Relaxed structures from a DFT study of an N vacancy near the interface of Si3N4 on the polar faces of Al0.25Ga0.75N

They can include metastable forms and reference structures, such as a clean host or a free molecule. Learned potentials proposed many of the starting structures, and made any amorphous part.

A periodic cell (Al20Ga55H21N145Si50, charge +1), relaxed in r2SCAN:
291
Lattice="11.4786 0 0 -0.4415 11.4701 0 -0.3003 -0.2072 23.7841" pbc="T T T"
H 7.304 10.268 0.033
N 10.206 1.159 0.477
N 0.049 6.578 0.514
N 9.178 4.371 0.68
N 6.068 4.975 0.746
N 7.003 1.938 0.76
N 3.86 2.647 0.788
N 0.762 3.47 0.82
N 2.125 8.858 0.848
N 10.565 9.641 0.816
N 4.284 11.062 0.823
N 1.637 0.376 0.945
N 3.106 5.761 0.916
N 8.299 7.332 0.905
N 5.24 8.009 0.919
N 7.473 10.387 1.019
Ga 8.747 2.462 1.25
Ga 10.143 7.814 1.317
Al 9.258 10.929 1.323
Ga 6.539 0.245 1.432
Al 0.41 1.638 1.361
Ga 5.696 3.136 1.395
Ga 2.597 4.048 1.425
Ga 10.967 4.827 1.39
Ga 7.826 5.533 1.431
Al 4.757 6.235 1.446
Ga 1.796 7.006 1.361
Al 0.842 10.147 1.42
Ga 3.345 0.865 1.473
Ga 6.985 8.595 1.549
Ga 3.893 9.291 1.519
N 8.791 2.489 3.249
N 9.231 10.913 3.235
N 0.36 1.728 3.271
N 5.664 3.292 3.346
N 10.97 4.817 3.299
N 10.104 7.814 3.277
N 0.861 10.051 3.328
N 6.529 0.184 3.373
N 3.486 0.935 3.401
N 2.583 4.027 3.379
N 7.821 5.52 3.352
N 4.822 6.303 3.364
N 1.738 7.084 3.359
N 3.897 9.297 3.435
N 6.948 8.588 3.453
Ga 1.679 0.419 3.934
Ga 10.099 1.219 3.945
Ga 6.999 1.99 3.938
Ga 9.204 4.265 3.943
Al 3.041 5.801 3.918
Ga 10.547 9.621 3.93
Ga 3.904 2.735 3.993
Ga 0.811 3.493 3.959
Al 6.086 5.032 3.968
Ga -0.031 6.583 3.982
Ga 8.334 7.316 3.969
Al 5.216 8.053 4.017
Al 2.135 8.829 3.999
Ga 7.457 10.411 3.971
Ga 4.345 11.122 4.041
N 2.996 5.831 5.843
N 1.691 0.448 5.901
N 10.096 1.217 5.895
N 6.987 1.948 5.903
N 3.895 2.741 5.932
N 0.775 3.533 5.915
N 9.252 4.289 5.893
N 6.105 5.031 5.853
N -0.032 6.547 5.933
N 8.336 7.348 5.904
N 5.19 8.117 5.894
N 2.161 8.84 5.899
N 10.535 9.639 5.881
N 7.422 10.445 5.92
N 4.368 11.12 5.989
Al 6.547 0.204 6.533
Ga 8.762 2.491 6.513
Ga 5.67 3.251 6.535
Ga 2.567 4.042 6.522
Al 10.982 4.793 6.516
Ga 7.873 5.548 6.492
Ga 4.772 6.309 6.514
Al 1.718 7.085 6.489
Ga 10.112 7.861 6.529
Ga 6.978 8.632 6.5
Al 3.89 9.356 6.523
Ga 9.211 10.905 6.542
Ga 3.452 0.955 6.566
Ga 0.384 1.729 6.561
Ga 0.829 10.133 6.555
N 6.535 0.218 8.436
N 10.988 4.795 8.413
N 7.825 5.56 8.427
N 1.72 7.1 8.378
N 6.945 8.628 8.444
N 3.917 9.334 8.414
N 3.42 1.005 8.531
N 0.416 1.702 8.534
N 8.755 2.506 8.456
N 5.63 3.288 8.493
N 2.607 4.01 8.482
N 4.824 6.321 8.474
N 10.103 7.913 8.472
N 0.844 10.196 8.53
N 9.212 10.917 8.494
Ga 9.195 4.32 9.024
Al 6.106 5.04 9.043
Ga -0.043 6.608 9.027
Ga 8.312 7.365 9.015
Al 5.221 8.1 9.023
Ga 10.085 1.239 9.11
Ga 6.978 2.001 9.092
Al 3.895 2.764 9.097
Ga 0.834 3.523 9.126
Ga 3.016 5.822 9.08
Ga 2.15 8.861 9.114
Ga 7.428 10.41 9.078
Ga 4.308 11.138 9.061
Al 1.717 0.459 9.175
Ga 10.556 9.695 9.189
N 9.184 4.336 10.948
N 6.125 5.026 10.936
N 8.337 7.402 10.928
N 5.21 8.119 10.911
N 3.897 2.785 11.002
N 2.96 5.862 11.025
N -0.024 6.662 10.952
N 7.432 10.425 11.039
N 4.261 11.068 11.009
N 1.695 0.475 11.119
N 10.064 1.311 11.056
N 7.032 1.993 11.068
N 0.806 3.513 11.126
N 2.175 8.823 11.086
N 10.556 9.771 11.214
Ga 10.956 4.887 11.521
Ga 4.78 6.308 11.526
Ga 6.471 0.174 11.588
Al 8.781 2.601 11.57
Ga 5.67 3.259 11.619
Ga 7.852 5.645 11.583
Ga 10.09 7.919 11.609
Ga 6.981 8.619 11.568
Al 3.922 9.287 11.607
Ga 3.492 0.993 11.687
Al 0.344 1.728 11.657
Al 1.665 7.087 11.676
Ga 2.587 4.082 11.757
Ga 9.126 11.04 11.751
Ga 0.937 10.13 11.874
H 0.213 1.543 13.235
H 3.888 1.199 13.304
N 6.08 -0.023 13.418
N 8.934 2.983 13.373
N 10.777 5.233 13.448
N 4.999 6.18 13.42
N 8.056 5.815 13.506
N 9.98 7.852 13.511
N 6.973 8.345 13.471
N 2.916 4.332 13.631
N 1.387 7.17 13.553
N 4.039 8.732 13.567
N 5.553 3.205 13.703
N 8.996 0.018 13.809
N 1.559 9.847 13.836
H 6.522 3.451 13.935
H -0.034 4.564 13.862
Si 9.13 4.603 13.928
H 4.234 9.674 13.945
Si 8.38 7.459 14.025
Si 5.477 7.677 14.045
Si 4.518 4.735 14.147
Si -0.224 6.868 14.113
H 0.429 2.685 14.266
Si 2.37 8.361 14.326
Si 5.535 1.353 14.362
H 9.299 10.998 14.355
Si 8.813 1.749 14.535
Si 6.931 11.216 14.504
N 0.539 3.409 14.992
N 7.219 1.431 15.091
Si 2.156 3.935 15.1
Si 0.867 10.609 15.126
N 1.499 0.82 15.358
N 10.642 10.669 15.548
N 9.188 4.353 15.596
N 10.065 1.857 15.746
N 3.369 2.769 15.659
N 8.445 7.913 15.745
N 4.635 0.51 15.759
N 5.67 7.733 15.765
N 4.648 4.946 15.865
N -0.384 6.817 15.868
N 6.575 10.277 15.88
Si 10.592 3.472 16.004
N 2.786 8.057 16.03
Si -0.13 0.836 16.114
Si 3.009 1.204 16.082
H 9.042 5.149 16.201
N 1.937 5.239 16.287
Si 7.015 8.661 16.328
H 6.643 2.3 16.597
Si 4.601 3.437 16.671
Si 9.815 7.629 16.748
Si 4.35 7.956 16.768
N 1.243 10.032 16.779
Si 5.174 10.914 16.8
Si 0.481 5.76 17.006
Si 3.438 5.405 17.06
Si -0.403 10.243 17.174
N 5.97 2.682 17.288
N 4.188 9.61 17.426
N 11.064 4.193 17.456
Si 2.463 9.167 17.477
H 6.864 6.068 17.638
N 2.621 1.297 17.736
N 10.262 8.96 17.813
N -0.163 0.373 17.864
N 9.449 6.465 17.935
N 3.625 3.961 18.019
N 4.067 6.7 17.971
H 1.981 0.611 18.108
N 6.996 8.853 18.05
N 6.554 0.208 18.199
N 0.62 6.764 18.431
Si 7.971 6.051 18.609
Si 6.039 1.78 18.736
Si 2.878 2.629 18.737
Si 7.231 10.451 18.818
Si 10.076 3.894 18.889
N 9.62 2.233 19.03
N 8.433 4.538 19.248
Si 10.607 6.492 19.247
N 2.12 8.82 19.236
Si 10.35 0.704 19.279
N 8.897 10.719 19.366
H 8.728 2.253 19.524
Si 10.055 9.303 19.511
N 4.322 1.97 19.619
Si 6.453 8.157 19.596
Si 4.271 6.227 19.682
Si 1.614 7.23 19.794
N 1.64 2.962 19.895
N -0.44 4.926 19.902
N 5.435 4.87 20.02
N 6.633 2.595 20.137
N 2.583 5.816 20.113
N 7.47 6.876 20.071
N 4.864 7.844 20.2
N 9.893 7.754 20.178
N 6.511 9.784 20.226
N 2.29 0.233 20.32
Si 7.153 4.243 20.318
Si 4.034 0.402 20.521
Si 1.236 4.594 20.463
N -0.066 9.883 20.462
Si 1.685 9.987 20.5
Si 5.032 3.26 20.567
Si 4.606 9.519 20.843
Si 1.249 1.496 20.9
N 11.053 0.912 20.985
H -0.406 10.712 20.973
Si 8.686 7.348 21.318
N 0.704 7.304 21.389
H 0.153 8.162 21.367
N 2.987 9.666 21.749
Si 7.192 10.058 21.806
N 8.352 0.242 22.045
N 7.333 4.38 22.059
N 4.159 0.838 22.221
N 4.519 3.506 22.174
N 0.817 4.753 22.167
N 9.561 5.982 22.185
N 8.158 8.712 22.155
Si 9.825 1.21 22.396
N 1.697 2.186 22.412
N 10.104 2.991 22.371
H 5.317 6.06 22.376
N 5.452 10.009 22.354
H 7.595 0.789 22.482
Si -0.141 6.169 22.481
Si 8.963 4.375 22.702
Si 5.716 4.702 22.786
Si 3.45 2.276 22.856
Si 0.395 3.276 22.881
Si 3.982 10.742 22.881
H 1.927 8.659 23.611
H 10.23 9.426 23.575
H 7.929 7.288 23.68
H 4.963 7.882 23.684

A periodic cell (Al20Ga55H21N145Si50, charge +3), relaxed in r2SCAN:
291
Lattice="11.4786 0 0 -0.4415 11.4701 0 -0.3003 -0.2072 23.7841" pbc="T T T"
H 7.227 10.459 0.162
N 10.241 1.217 0.49
N 0.09 6.651 0.517
N 9.196 4.413 0.676
N 6.093 5.014 0.734
N 6.994 1.941 0.772
N 3.86 2.726 0.833
N 2.202 8.947 0.842
N 10.627 9.697 0.836
N 0.779 3.548 0.861
N 3.138 5.831 0.896
N 8.341 7.38 0.916
N 5.3 8.084 0.914
N 1.688 0.448 0.959
N 4.425 11.222 0.979
N 7.571 10.448 1.13
Ga 8.769 2.499 1.25
Ga 10.175 7.881 1.34
Al 0.443 1.697 1.387
Ga 5.718 3.185 1.431
Ga 10.974 4.896 1.417
Ga 7.853 5.588 1.435
Al 4.79 6.304 1.441
Ga 1.843 7.083 1.374
Al 0.895 10.217 1.433
Al 9.329 10.979 1.371
Ga 3.379 0.934 1.538
Ga 2.612 4.14 1.469
Ga 3.977 9.389 1.506
Ga 7.049 8.659 1.575
Ga 6.699 0.298 1.673
N 8.806 2.524 3.249
N 0.387 1.774 3.29
N 10.987 4.863 3.316
N 10.136 7.856 3.293
N 0.903 10.098 3.336
N 9.289 10.954 3.283
N 5.691 3.331 3.366
N 2.607 4.081 3.404
N 7.844 5.556 3.352
N 4.848 6.348 3.359
N 1.769 7.131 3.36
N 3.937 9.349 3.429
N 6.589 0.234 3.541
N 3.512 0.984 3.452
N 6.985 8.624 3.48
Al 3.069 5.851 3.938
Ga 1.7 0.461 3.964
Ga 10.127 1.262 3.97
Ga 7.034 2.06 4.016
Ga 3.926 2.784 4.024
Ga 0.832 3.538 3.976
Ga 9.222 4.301 3.952
Al 6.108 5.078 3.976
Ga -0.002 6.627 3.995
Ga 8.365 7.347 3.983
Al 5.248 8.096 4.024
Al 2.175 8.874 4.003
Ga 10.595 9.657 3.954
Ga 7.526 10.425 4.035
Ga 4.366 11.16 4.085
N 1.705 0.471 5.922
N 10.111 1.243 5.916
N 0.791 3.555 5.926
N 9.266 4.307 5.899
N 6.12 5.054 5.859
N 3.013 5.856 5.854
N -0.013 6.567 5.941
N 8.357 7.361 5.916
N 5.208 8.139 5.901
N 2.183 8.861 5.903
N 10.561 9.656 5.899
N 7.006 1.985 5.956
N 3.912 2.769 5.955
N 7.452 10.456 5.969
N 4.381 11.14 6.024
Al 6.568 0.221 6.545
Ga 8.784 2.515 6.541
Ga 2.579 4.066 6.531
Al 10.994 4.812 6.52
Ga 7.888 5.564 6.499
Ga 4.789 6.331 6.517
Al 1.733 7.105 6.493
Ga 10.129 7.878 6.535
Ga 6.997 8.64 6.514
Al 3.908 9.37 6.534
Ga 3.465 0.979 6.578
Ga 0.396 1.752 6.571
Ga 5.682 3.281 6.559
Ga 0.85 10.15 6.562
Ga 9.24 10.924 6.562
N 6.542 0.217 8.448
N 10.988 4.792 8.418
N 7.829 5.556 8.434
N 1.722 7.098 8.382
N 3.925 9.33 8.424
N 3.424 1.008 8.545
N 0.418 1.704 8.544
N 8.761 2.505 8.479
N 5.633 3.288 8.512
N 2.608 4.009 8.492
N 4.827 6.317 8.475
N 10.106 7.912 8.477
N 6.951 8.622 8.454
N 0.85 10.196 8.538
N 9.221 10.919 8.51
Ga 9.197 4.316 9.029
Al 6.109 5.039 9.044
Ga -0.045 6.603 9.018
Ga 8.317 7.359 9.013
Al 5.228 8.089 9.017
Ga 4.317 11.136 9.044
Ga 10.089 1.237 9.117
Ga 6.981 1.995 9.097
Al 3.898 2.765 9.095
Ga 0.833 3.522 9.124
Ga 3.019 5.818 9.071
Ga 2.154 8.855 9.098
Ga 7.433 10.405 9.072
Al 1.715 0.46 9.161
Ga 10.559 9.688 9.182
N 6.116 5.006 10.937
N -0.045 6.635 10.945
N 8.331 7.381 10.927
N 5.206 8.087 10.904
N 3.894 2.763 11.012
N 9.172 4.308 10.956
N 2.949 5.833 11.022
N 7.423 10.402 11.037
N 4.254 11.049 11.003
N 1.689 0.461 11.117
N 10.057 1.289 11.068
N 7.021 1.961 11.078
N 0.792 3.489 11.13
N 2.166 8.797 11.073
N 10.547 9.75 11.212
Ga 10.94 4.86 11.508
Ga 4.767 6.277 11.514
Ga 6.973 8.596 11.547
Ga 6.467 0.142 11.588
Ga 3.489 0.97 11.607
Al 8.765 2.571 11.568
Ga 5.674 3.24 11.616
Ga 7.844 5.621 11.566
Al 1.645 7.054 11.632
Ga 10.079 7.899 11.599
Al 3.918 9.261 11.563
Al 0.332 1.708 11.653
Ga 2.568 4.055 11.741
Ga 9.114 11.015 11.731
Ga 0.922 10.109 11.818
H 0.205 1.486 13.235
H 3.97 1.196 13.377
N 8.882 2.937 13.38
N 10.748 5.182 13.445
N 4.948 6.127 13.424
N 5.587 11.348 13.415
N 8.024 5.774 13.493
N 1.359 7.123 13.515
N 9.955 7.811 13.506
N 6.949 8.308 13.453
N 4.033 8.693 13.516
N 2.897 4.233 13.626
N 5.535 3.164 13.686
N 8.924 -0.013 13.815
H -0.062 4.512 13.845
N 1.551 9.822 13.783
H 6.5 3.39 13.947
Si 9.089 4.559 13.916
H 4.235 9.64 13.881
Si 8.349 7.412 13.997
Si 5.462 7.625 13.998
Si 4.502 4.654 14.125
Si -0.254 6.816 14.084
H 0.355 2.603 14.231
Si 2.362 8.329 14.188
Si 5.408 1.263 14.297
H 9.239 10.966 14.341
Si 8.726 1.702 14.531
Si 6.87 11.157 14.505
N 0.492 3.304 14.981
Si 0.807 10.561 15.048
N 7.124 1.364 15.1
Si 2.118 3.811 15.063
N 1.467 0.745 15.38
N 10.585 10.635 15.46
N 9.139 4.308 15.589
N 3.344 2.643 15.669
N 5.663 7.661 15.734
N 8.393 7.833 15.724
N 4.556 0.339 15.822
N 9.982 1.81 15.761
N -0.419 6.75 15.847
N 4.615 4.823 15.858
N 2.83 8.015 15.895
N 6.531 10.202 15.896
Si 10.543 3.424 15.985
Si -0.188 0.796 16.064
Si 2.965 1.091 16.137
N 1.875 5.143 16.239
H 8.986 5.1 16.197
Si 6.992 8.587 16.35
H 6.565 2.125 16.598
Si 4.584 3.316 16.669
Si 9.752 7.531 16.703
Si 4.336 7.734 16.697
N 1.153 9.909 16.709
Si 5.185 10.851 16.822
Si 3.358 5.233 17.004
Si 0.427 5.686 16.971
Si -0.501 10.18 17.076
Si 2.35 8.958 17.239
N 5.924 2.538 17.319
N 11.02 4.163 17.436
N 4.162 9.398 17.601
H 6.778 6.044 17.728
N 10.172 8.893 17.703
N -0.199 0.297 17.801
N 2.53 1.167 17.802
N 9.378 6.417 17.944
N 3.958 6.543 17.877
H 1.616 0.739 17.968
N 3.584 3.842 18.02
H 8.976 2.108 18.126
N 6.961 8.779 18.075
N 6.473 0.08 18.26
N 0.567 6.728 18.399
Si 7.912 6.007 18.666
Si 5.996 1.666 18.782
Si 2.806 2.536 18.761
N 9.616 2.185 18.92
Si 10.044 3.866 18.885
Si 7.219 10.354 18.876
N 2.237 8.626 19.07
N 8.386 4.458 19.212
Si 10.551 6.464 19.224
Si 10.316 0.675 19.254
N 8.897 10.679 19.305
Si 3.998 9.024 19.381
Si 9.993 9.257 19.37
Si 4.262 6.008 19.553
N 4.253 1.857 19.679
Si 6.482 8.114 19.7
Si 1.567 7.106 19.767
N 1.564 2.967 19.885
N 10.995 4.903 19.895
N 5.432 4.745 19.965
N 4.83 7.652 19.964
Si 1.681 10.207 19.974
N 2.558 5.73 20.063
N 0.006 9.919 20.05
N 6.579 2.469 20.18
N 7.487 6.831 20.157
N 9.914 7.766 20.159
Si 7.177 4.081 20.322
N 6.582 9.704 20.29
N 3.464 10.323 20.29
N 2.1 0.367 20.474
Si 1.186 4.575 20.468
Si 5.01 3.181 20.593
Si 3.776 0.485 20.717
H -0.318 10.683 20.674
N 10.979 0.94 20.947
Si 1.097 1.616 20.958
H 0.203 8.199 21.283
N 0.754 7.348 21.36
Si 8.729 7.364 21.351
Si 7.278 10.076 21.834
N 8.451 0.275 22.003
N 7.354 4.321 22.044
N 4.513 3.507 22.187
N 0.817 4.807 22.166
N 9.594 6.001 22.185
N 8.259 8.728 22.193
N 4.113 0.868 22.323
H 5.361 6.047 22.307
Si 9.836 1.246 22.398
N 1.661 2.267 22.443
N 10.144 3.032 22.379
H 7.677 0.755 22.474
Si -0.124 6.22 22.509
Si 8.986 4.395 22.703
N 5.815 10.319 22.656
Si 5.745 4.706 22.782
Si 3.389 2.371 22.928
Si 0.382 3.359 22.939
Si 4.661 11.266 23.18
H 1.95 8.717 23.606
H 10.251 9.481 23.598
H 7.973 7.37 23.694
H 5.05 7.969 23.681

A periodic cell (Al20Ga55H21N145Si50, charge +3), relaxed in r2SCAN:
291
Lattice="11.4786 0 0 -0.4415 11.4701 0 -0.3003 -0.2072 23.7841" pbc="T T T"
H 7.229 10.325 0.097
N 10.198 1.159 0.426
N 0.059 6.615 0.533
N 6.751 1.66 0.552
N 9.141 4.347 0.663
N 6.068 4.941 0.743
N 3.791 2.717 0.832
N 0.741 3.516 0.84
N 2.169 8.91 0.822
N 10.6 9.648 0.822
N 1.658 0.407 0.933
N 3.105 5.797 0.901
N 8.32 7.311 0.91
N 5.273 8.027 0.904
N 4.448 11.187 0.93
Ga 8.716 2.402 1.132
N 7.522 10.368 1.064
Ga 10.158 7.829 1.344
Al 9.298 10.915 1.342
Al 0.422 1.665 1.355
Ga 5.629 3.114 1.387
Ga 10.938 4.85 1.409
Ga 7.816 5.52 1.446
Ga 1.815 7.052 1.38
Ga 3.948 9.372 1.446
Al 0.869 10.178 1.421
Ga 3.361 0.884 1.495
Ga 2.558 4.117 1.482
Al 4.754 6.249 1.457
Ga 7.024 8.568 1.573
Ga 6.638 0.128 1.768
N 8.727 2.458 3.139
N 9.244 10.905 3.246
N 0.346 1.739 3.26
N 5.675 3.268 3.317
N 10.951 4.821 3.306
N 10.106 7.819 3.291
N 0.875 10.065 3.322
N 3.485 0.944 3.42
N 2.574 4.047 3.409
N 7.813 5.515 3.353
N 4.821 6.306 3.363
N 1.741 7.097 3.361
N 3.914 9.317 3.389
N 6.962 8.583 3.467
N 6.572 0.179 3.589
Ga 10.085 1.219 3.931
Ga 9.186 4.247 3.923
Ga 1.671 0.431 3.953
Ga 7.001 2.019 4.025
Ga 3.893 2.74 4.014
Ga 0.799 3.499 3.978
Al 6.08 5.031 3.97
Al 3.039 5.818 3.95
Ga -0.03 6.589 3.997
Ga 8.343 7.304 3.994
Al 5.216 8.063 4.02
Al 2.153 8.844 3.995
Ga 10.573 9.621 3.95
Ga 7.517 10.364 4.071
Ga 4.314 11.115 4.095
N 6.098 5.022 5.848
N 1.686 0.452 5.909
N 10.084 1.22 5.88
N 3.896 2.744 5.941
N 0.771 3.531 5.92
N 9.245 4.27 5.87
N 2.995 5.834 5.857
N -0.032 6.545 5.937
N 8.337 7.335 5.917
N 5.189 8.119 5.894
N 2.169 8.842 5.895
N 10.543 9.637 5.891
N 6.987 1.96 5.95
N 7.438 10.425 5.983
N 4.358 11.117 6.023
Ga 8.767 2.489 6.547
Ga 2.562 4.044 6.539
Al 10.975 4.789 6.519
Ga 7.87 5.533 6.498
Ga 4.772 6.309 6.527
Al 1.717 7.087 6.5
Ga 10.113 7.859 6.545
Ga 6.976 8.61 6.535
Al 3.89 9.349 6.549
Al 6.548 0.196 6.559
Ga 3.444 0.96 6.593
Ga 0.375 1.729 6.571
Ga 5.66 3.258 6.573
Ga 0.837 10.132 6.569
Ga 9.228 10.906 6.572
N 10.98 4.787 8.413
N 7.822 5.547 8.429
N 1.717 7.093 8.384
N 3.918 9.325 8.432
N 6.532 0.211 8.455
N 3.417 1.003 8.55
N 0.41 1.697 8.539
N 8.754 2.497 8.477
N 5.623 3.282 8.517
N 2.603 4.003 8.492
N 4.823 6.313 8.48
N 10.1 7.907 8.479
N 6.942 8.615 8.466
N 0.846 10.192 8.539
N 9.216 10.915 8.512
Ga 9.192 4.312 9.039
Ga -0.048 6.599 9.031
Ga 8.312 7.352 9.028
Al 5.219 8.088 9.042
Ga 10.086 1.233 9.133
Ga 6.974 1.992 9.114
Al 3.889 2.761 9.122
Ga 0.83 3.518 9.137
Al 6.103 5.035 9.06
Ga 3.013 5.814 9.091
Ga 2.149 8.851 9.121
Ga 7.428 10.402 9.091
Ga 4.306 11.131 9.078
Al 1.712 0.456 9.186
Ga 10.557 9.687 9.201
N 6.12 5.016 10.949
N 8.335 7.39 10.938
N 5.207 8.102 10.925
N 3.893 2.777 11.028
N 9.178 4.323 10.958
N 2.957 5.847 11.037
N -0.032 6.648 10.954
N 4.257 11.058 11.027
N 1.692 0.47 11.133
N 10.063 1.302 11.075
N 7.024 1.979 11.087
N 0.804 3.505 11.135
N 2.173 8.807 11.084
N 7.428 10.415 11.05
N 10.553 9.76 11.22
Ga 10.949 4.873 11.523
Ga 4.775 6.292 11.542
Ga 6.469 0.158 11.608
Al 8.773 2.588 11.581
Ga 5.67 3.253 11.639
Ga 7.848 5.633 11.588
Ga 10.087 7.909 11.614
Ga 6.978 8.608 11.572
Al 3.918 9.273 11.607
Ga 3.492 0.984 11.687
Al 0.34 1.724 11.672
Al 1.657 7.072 11.668
Ga 2.58 4.074 11.781
Ga 9.121 11.029 11.758
Ga 0.937 10.116 11.857
H 3.938 1.212 13.34
H 0.207 1.556 13.254
N 6.067 -0.05 13.441
N 8.912 2.971 13.383
N 4.991 6.16 13.44
N 10.766 5.21 13.452
N 8.045 5.8 13.51
N 1.378 7.15 13.545
N 9.975 7.834 13.518
N 6.968 8.336 13.477
N 4.043 8.713 13.562
N 5.55 3.198 13.722
N 2.916 4.313 13.663
N 8.97 0.02 13.82
N 1.582 9.838 13.797
H -0.041 4.546 13.861
Si 9.115 4.588 13.931
H 4.234 9.659 13.933
H 6.519 3.435 13.96
Si 8.371 7.441 14.017
Si 5.476 7.659 14.042
Si -0.231 6.842 14.105
Si 4.522 4.716 14.173
H 0.427 2.697 14.276
Si 2.376 8.336 14.29
Si 5.489 1.334 14.353
H 9.284 11.002 14.354
Si 8.781 1.743 14.542
Si 6.916 11.21 14.527
N 0.538 3.401 15.024
N 7.189 1.42 15.123
Si 2.161 3.921 15.13
Si 0.868 10.62 15.056
N 1.499 0.825 15.351
N 10.636 10.675 15.469
N 9.168 4.339 15.604
N 3.373 2.753 15.698
N 8.43 7.88 15.743
N 4.611 0.488 15.785
N 10.037 1.855 15.764
N 5.676 7.705 15.765
N 4.661 4.921 15.907
N -0.391 6.771 15.864
N 6.581 10.268 15.919
Si 10.58 3.47 16.01
N 2.799 7.989 15.994
Si -0.143 0.831 16.069
Si 2.995 1.189 16.109
H 9.02 5.141 16.2
N 1.953 5.208 16.341
Si 7.009 8.636 16.324
H 6.595 2.199 16.637
Si 4.609 3.409 16.705
Si 9.799 7.576 16.72
N 1.231 10.006 16.685
Si 4.363 7.917 16.767
Si 5.141 10.879 16.795
Si 0.474 5.725 17.006
Si 3.457 5.38 17.109
Si -0.414 10.207 17.078
N 5.952 2.618 17.347
Si 2.449 9.114 17.335
N 4.167 9.572 17.389
N 11.039 4.194 17.468
H 6.804 6.085 17.712
N 10.254 8.929 17.732
N -0.172 0.321 17.815
N 2.564 1.268 17.771
N 9.409 6.453 17.946
H 1.72 0.749 17.996
N 4.103 6.689 18.013
H 8.96 2.144 18.132
N 3.647 3.928 18.075
N 6.969 8.818 18.069
N 6.489 0.15 18.263
N 0.583 6.704 18.439
Si 7.947 6.026 18.636
Si 5.991 1.723 18.794
Si 2.839 2.612 18.756
Si 7.212 10.418 18.797
N 9.603 2.205 18.926
Si 10.055 3.89 18.902
N 2.032 8.775 19.037
Si 10.325 0.694 19.228
N 8.387 4.489 19.226
Si 10.571 6.481 19.237
N 8.877 10.693 19.305
Si 10.056 9.3 19.399
Si 6.487 8.105 19.607
N 4.256 1.904 19.706
Si 4.27 6.229 19.727
Si 1.581 7.257 19.747
N 1.599 3.041 19.888
N 10.981 4.924 19.938
Si 1.725 10.164 20.028
N 5.435 4.86 20.05
N 2.568 5.862 20.119
N 7.518 6.876 20.119
N 6.563 2.54 20.21
N 9.929 7.794 20.164
N -0.005 9.973 20.199
Si 7.149 4.166 20.327
N 4.917 7.825 20.329
N 6.545 9.753 20.272
N 2.125 0.389 20.409
Si 1.209 4.66 20.465
Si 4.978 3.269 20.592
N 3.505 10.335 20.552
Si 3.766 0.536 20.788
H -0.333 10.718 20.82
N 10.982 1.009 20.927
Si 1.12 1.65 20.901
Si 4.904 9.501 20.956
Si 8.739 7.405 21.328
H 0.188 8.257 21.347
N 0.741 7.403 21.402
H 7.71 0.98 21.497
Si 7.363 10.17 21.806
N 8.415 0.358 21.913
N 7.338 4.367 22.058
N 4.463 3.603 22.193
N 0.817 4.837 22.177
N 9.569 6.043 22.205
N 8.265 8.804 22.166
Si 9.842 1.294 22.344
N 4.157 0.994 22.364
N 1.644 2.28 22.419
N 10.119 3.063 22.371
H 5.387 6.126 22.408
N 5.633 10.359 22.385
Si -0.126 6.251 22.503
Si 8.963 4.425 22.694
Si 5.723 4.742 22.779
Si 3.353 2.442 22.915
Si 0.371 3.378 22.911
Si 5.341 0.192 23.303
H 1.888 8.671 23.584
H 10.248 9.426 23.583
H 7.957 7.247 23.686
H 5.025 7.834 23.669
